Relaxed crystal structures

GdAu2Sn (Fm-3m), relaxed in r2SCAN:
{"group": "Fm-3m", "cell": {"a": 7.036}, "sites": [["Gd", "4a", 0, 0, 0], ["Au", "8c", 0.25, 0.25, 0.25], ["Sn", "4b", 0.5, 0.5, 0.5]]}

GdAu2Al (Fm-3m), relaxed in r2SCAN:
{"group": "Fm-3m", "cell": {"a": 6.838}, "sites": [["Gd", "4a", 0, 0, 0], ["Au", "8c", 0.25, 0.25, 0.25], ["Al", "4b", 0.5, 0.5, 0.5]]}

LaGdAu2 (Fm-3m), relaxed in r2SCAN:
{"group": "Fm-3m", "cell": {"a": 7.4}, "sites": [["Gd", "4a", 0, 0, 0], ["Au", "8c", 0.25, 0.25, 0.25], ["La", "4b", 0.5, 0.5, 0.5]]}
